Relaxed point defects in Hg2Cd2ZnTe5 (I-4m2)

Each is one defect in a periodic cell, named by the atoms that it adds and removes. Nearby atoms may have rearranged, and its site needn't be the most stable one. Unless it was free, the lattice is the bulk crystal's, which may come from another functional.

One Te vacancy (Cd12Hg12Te29Zn6), relaxed in r2SCAN+rVV10:
59
Lattice="9.0716 -4.5358 0 9.0716 9.0716 0 -15.8753 2.2679 16.1781" pbc="T T T"
Zn 4.517 -0.02 0.023
Zn 4.52 4.533 0.017
Zn 9.064 4.518 0.011
Zn 13.581 4.539 0.024
Te 9.062 -2.275 1.4
Te 9.078 6.8 1.433
Te 4.527 -2.276 1.471
Te 4.53 2.258 1.455
Te 9.065 2.259 1.464
Te 13.599 2.264 1.458
Cd 6.846 -2.279 3.109
Cd 6.796 2.231 3.141
Cd 2.239 2.266 3.085
Cd 11.344 2.257 3.142
Cd 6.812 6.808 3.12
Cd 11.328 6.786 3.143
Te -2.412 0.006 4.802
Te 2.228 0.009 4.81
Te 6.647 -0.039 4.816
Te 2.266 4.504 4.81
Te 6.81 4.525 4.795
Te 11.255 4.527 4.835
Hg -0.093 4.937 6.226
Hg -0.126 -0.452 6.264
Hg 4.558 4.645 6.497
Hg -4.749 0.205 6.605
Hg 8.999 4.563 6.606
Hg 4.328 -0.211 6.66
Hg 0.03 2.27 8.09
Te 4.484 2.273 8.071
Te 4.656 6.873 8.142
Te 0.041 -2.268 8.313
Te -4.088 2.255 8.322
Te -0.069 6.792 8.254
Hg -6.498 2.246 9.683
Hg 2.382 6.831 9.73
Hg -2.444 6.573 9.956
Hg -2.307 -2.143 10.149
Hg 2.595 2.26 10.092
Te -2.254 0.352 11.262
Te -2.302 4.166 11.265
Te -6.795 0.011 11.445
Te -2.304 8.996 11.447
Te -6.858 4.45 11.49
Te 2.17 4.603 11.496
Cd -4.417 0.02 13.008
Cd -4.448 4.512 13.027
Cd -9.083 -0.005 13.096
Cd -9.25 4.543 13.08
Cd -0.225 4.535 13.079
Cd -4.575 9.069 13.122
Te -13.6 2.299 14.744
Te -9.099 2.274 14.767
Te -4.541 2.261 14.765
Te -9.085 6.805 14.785
Te -4.546 6.766 14.756
Te -0.029 6.791 14.771
Zn -6.808 2.287 16.167
Zn 2.268 6.784 16.154
